Relaxed structures: P-3m1 NiTe2(0001) on F-43m ZnS(110)

10 cells of NiTe2(0001) on 6 of ZnS(110), with [1-100] along [1-1-2]; the film is strained by −1.3% and −3.3% in the plane and +3.6% along its normal. The learned potential PET-MAD placed the film on the substrate, for up to three pairs of terminations. DFT then relaxed up to 6 Å on each side of the interface, with the rest of the substrate held and the rest of the film rigid, and the same atoms of each slab alone.

The interface (30 Ni, 60 S, 60 Te and 60 Zn atoms), relaxed in r2SCAN+rVV10:
210
Lattice="3.7975 5.3705 0 -15.19 10.7409 0 0 0 48" pbc="T T F"
S -3.799 4.121 6.958
S -0.002 4.121 6.958
S -11.394 9.491 6.958
S -7.597 9.491 6.958
S -3.799 9.491 6.958
S -11.394 14.861 6.958
Zn -1.902 3.068 7.523
Zn 1.896 3.067 7.523
Zn -9.497 8.438 7.523
Zn -5.699 8.438 7.523
Zn -1.902 8.438 7.523
Zn -9.497 13.809 7.523
Zn -3.796 5.366 8.898
Zn 0.002 5.366 8.898
Zn -11.391 10.737 8.898
Zn -7.593 10.737 8.898
Zn -3.796 10.737 8.898
Zn -11.391 16.107 8.898
S -1.898 1.343 9
S -9.493 6.714 9
S -5.695 6.714 9
S -1.898 6.714 9
S -13.29 12.084 9
S -9.493 12.084 9
Zn -1.898 2.696 10.906
Zn 1.9 2.696 10.906
S -3.796 4.047 10.857
S 0.001 4.047 10.857
Zn -9.493 8.066 10.906
Zn -5.695 8.066 10.906
Zn -1.898 8.066 10.906
S -11.391 9.418 10.857
S -7.594 9.418 10.857
S -3.796 9.418 10.857
Zn -9.493 13.437 10.906
S -11.391 14.788 10.857
Zn 0 0 12.777
S -1.899 1.343 12.777
Zn -7.595 5.37 12.777
Zn -3.798 5.371 12.777
Zn 0 5.37 12.777
S -9.494 6.713 12.777
S -5.696 6.713 12.777
S -1.899 6.713 12.777
Zn -11.393 10.741 12.777
Zn -7.595 10.741 12.777
S -13.291 12.084 12.777
S -9.494 12.084 12.777
Zn -1.899 2.685 14.676
Zn 1.899 2.685 14.676
S -3.798 4.028 14.676
S 0 4.028 14.676
Zn -9.494 8.056 14.676
Zn -5.696 8.056 14.676
Zn -1.899 8.056 14.676
S -11.393 9.398 14.676
S -7.595 9.398 14.676
S -3.798 9.398 14.676
Zn -9.494 13.426 14.676
S -11.393 14.769 14.676
Zn 0 0 16.574
S -1.899 1.343 16.574
Zn -7.595 5.37 16.574
Zn -3.798 5.371 16.574
Zn 0 5.37 16.574
S -9.494 6.713 16.574
S -5.696 6.713 16.574
S -1.899 6.713 16.574
Zn -11.393 10.741 16.574
Zn -7.595 10.741 16.574
S -13.291 12.084 16.574
S -9.494 12.084 16.574
Zn -1.899 2.685 18.473
Zn 1.899 2.685 18.473
S -3.798 4.028 18.473
S 0 4.028 18.473
Zn -9.494 8.056 18.473
Zn -5.696 8.056 18.473
Zn -1.899 8.056 18.473
S -11.393 9.398 18.473
S -7.595 9.398 18.473
S -3.798 9.398 18.473
Zn -9.494 13.426 18.473
S -11.393 14.769 18.473
Zn -0.008 0.015 20.346
Zn -7.59 5.385 20.346
Zn -0.01 5.385 20.348
Zn -11.394 10.75 20.345
S -1.906 1.359 20.388
Zn -3.792 5.356 20.401
S -9.49 6.732 20.378
S -5.686 6.717 20.372
S -1.905 6.726 20.379
Zn -7.584 10.748 20.352
S -13.293 12.095 20.374
S -9.491 12.087 20.369
S -0.023 4.017 22.246
S -11.394 9.384 22.241
S -7.563 9.389 22.247
S -3.793 9.403 22.244
S -11.388 14.757 22.244
Zn -1.938 2.684 22.34
Zn 1.884 2.697 22.301
S -3.811 4.046 22.336
Zn -5.66 8.025 22.314
Zn -1.904 8.048 22.318
Zn -9.471 8.066 22.314
Zn -9.489 13.406 22.307
Zn -0.008 0.328 23.766
Zn -7.579 5.71 23.77
Zn -0.035 5.7 23.771
Zn -11.41 11.072 23.755
Zn -7.547 11.052 23.796
Zn -3.799 5.519 24.151
S -1.919 6.812 24.244
S -9.482 12.127 24.222
S -13.302 12.192 24.238
S -1.916 1.399 24.263
S -9.469 6.833 24.252
S -5.683 6.808 24.254
Te -3.908 4.759 27.026
Te -3.609 8.573 27.149
Te -0.788 2.654 27.32
Te 2.59 4.219 27.339
Te -0.437 6.326 27.273
Te -7.081 6.963 27.301
Te -6.693 10.681 27.316
Te -10.072 9.106 27.373
Te -12.984 11.172 27.475
Te -9.625 12.874 27.51
Ni -3.031 2.803 28.531
Ni -6.095 4.935 28.483
Ni -2.679 6.548 28.458
Ni -5.734 8.684 28.601
Ni -0.011 0.649 28.723
Ni 0.397 4.411 28.709
Ni -9.186 7.072 28.688
Ni -8.782 10.826 28.772
Ni -11.802 12.999 28.803
Ni -12.167 9.224 28.867
Te -4.816 6.67 29.849
Te -1.434 8.317 29.814
Te -1.84 4.598 29.89
Te -4.422 10.429 29.89
Te 1.588 6.234 29.979
Te -7.865 8.804 30.005
Te 1.194 2.433 30.082
Te -10.92 11.005 30.139
Te -7.495 12.565 30.119
Te -10.575 14.784 30.113
Te -0.94 2.569 32.776
Te 2.477 4.18 32.776
Te -3.978 4.717 32.776
Te -0.561 6.328 32.776
Te -7.016 6.865 32.776
Te -3.599 8.476 32.776
Te -10.054 9.013 32.776
Te -6.637 10.624 32.776
Te -13.092 11.161 32.776
Te -9.675 12.773 32.776
Ni -0.063 0.589 34.132
Ni -3.101 2.737 34.132
Ni 0.317 4.348 34.132
Ni -6.139 4.885 34.132
Ni -2.721 6.497 34.132
Ni -9.177 7.034 34.132
Ni -5.759 8.645 34.132
Ni -12.215 9.182 34.132
Ni -8.797 10.793 34.132
Ni -11.835 12.941 34.132
Te 1.196 2.369 35.484
Te -1.842 4.517 35.484
Te 1.576 6.128 35.484
Te -4.88 6.665 35.484
Te -1.462 8.276 35.484
Te -7.918 8.813 35.484
Te -4.5 10.425 35.484
Te -10.956 10.962 35.484
Te -7.538 12.573 35.484
Te -10.576 14.721 35.484
Te -0.971 2.523 38.287
Te 2.446 4.135 38.287
Te -4.009 4.672 38.287
Te -0.592 6.283 38.287
Te -7.047 6.82 38.287
Te -3.63 8.431 38.287
Te -10.085 8.968 38.287
Te -6.668 10.579 38.287
Te -13.123 11.116 38.287
Te -9.706 12.727 38.287
Ni -0.094 0.539 39.623
Ni -3.132 2.688 39.623
Ni 0.285 4.299 39.623
Ni -6.17 4.836 39.623
Ni -2.753 6.447 39.623
Ni -9.208 6.984 39.623
Ni -5.791 8.595 39.623
Ni -12.246 9.132 39.623
Ni -8.829 10.743 39.623
Ni -11.867 12.891 39.623
Te 1.161 2.316 41.007
Te -1.877 4.464 41.007
Te 1.541 6.075 41.007
Te -4.915 6.613 41.007
Te -1.497 8.224 41.007
Te -7.953 8.761 41.007
Te -4.535 10.372 41.007
Te -10.991 10.909 41.007
Te -7.573 12.52 41.007
Te -10.611 14.668 41.007

The strained slab of P-3m1 NiTe2(0001) alone (30 Ni and 60 Te atoms), relaxed in r2SCAN+rVV10:
90
Lattice="3.7975 5.3705 0 -15.19 10.7409 0 0 0 26.88" pbc="T T F"
Te -0.898 2.627 6.608
Te 2.52 4.238 6.608
Te -3.936 4.775 6.608
Te -0.518 6.386 6.608
Te -6.974 6.923 6.608
Te -3.556 8.534 6.608
Te -10.012 9.071 6.608
Te -6.594 10.682 6.608
Te -13.05 11.219 6.608
Te -9.632 12.83 6.608
Ni -0.027 0.635 7.974
Ni -3.065 2.783 7.974
Ni 0.352 4.394 7.974
Ni -6.103 4.931 7.974
Ni -2.686 6.543 7.974
Ni -9.141 7.08 7.974
Ni -5.724 8.691 7.974
Ni -12.179 9.228 7.974
Ni -8.762 10.839 7.974
Ni -11.8 12.987 7.974
Te 1.223 2.404 9.302
Te -1.815 4.552 9.302
Te 1.603 6.163 9.302
Te -4.853 6.7 9.302
Te -1.435 8.311 9.302
Te -7.891 8.848 9.302
Te -4.473 10.459 9.302
Te -10.929 10.996 9.302
Te -7.511 12.607 9.302
Te -10.549 14.756 9.302
Te -0.939 2.572 12.086
Te 2.479 4.183 12.086
Te -3.977 4.72 12.086
Te -0.559 6.332 12.086
Te -7.015 6.869 12.086
Te -3.597 8.48 12.086
Te -10.053 9.017 12.086
Te -6.635 10.628 12.086
Te -13.091 11.165 12.086
Te -9.673 12.776 12.086
Ni -0.061 0.593 13.442
Ni -3.099 2.741 13.442
Ni 0.318 4.352 13.442
Ni -6.137 4.889 13.442
Ni -2.719 6.5 13.442
Ni -9.175 7.037 13.442
Ni -5.757 8.648 13.442
Ni -12.213 9.185 13.442
Ni -8.795 10.796 13.442
Ni -11.833 12.945 13.442
Te 1.198 2.372 14.794
Te -1.841 4.521 14.794
Te 1.577 6.132 14.794
Te -4.879 6.669 14.794
Te -1.461 8.28 14.794
Te -7.917 8.817 14.794
Te -4.499 10.428 14.794
Te -10.955 10.965 14.794
Te -7.537 12.576 14.794
Te -10.575 14.725 14.794
Te -0.97 2.527 17.597
Te 2.448 4.138 17.597
Te -4.008 4.675 17.597
Te -0.59 6.286 17.597
Te -7.046 6.823 17.597
Te -3.628 8.434 17.597
Te -10.084 8.972 17.597
Te -6.666 10.583 17.597
Te -13.122 11.12 17.597
Te -9.704 12.731 17.597
Ni -0.093 0.543 18.933
Ni -3.131 2.691 18.933
Ni 0.287 4.302 18.933
Ni -6.169 4.839 18.933
Ni -2.751 6.45 18.933
Ni -9.207 6.987 18.933
Ni -5.789 8.598 18.933
Ni -12.245 9.136 18.933
Ni -8.827 10.747 18.933
Ni -11.865 12.895 18.933
Te 1.163 2.32 20.317
Te -1.875 4.468 20.317
Te 1.542 6.079 20.317
Te -4.913 6.616 20.317
Te -1.496 8.227 20.317
Te -7.951 8.764 20.317
Te -4.534 10.375 20.317
Te -10.989 10.912 20.317
Te -7.572 12.524 20.317
Te -10.61 14.672 20.317
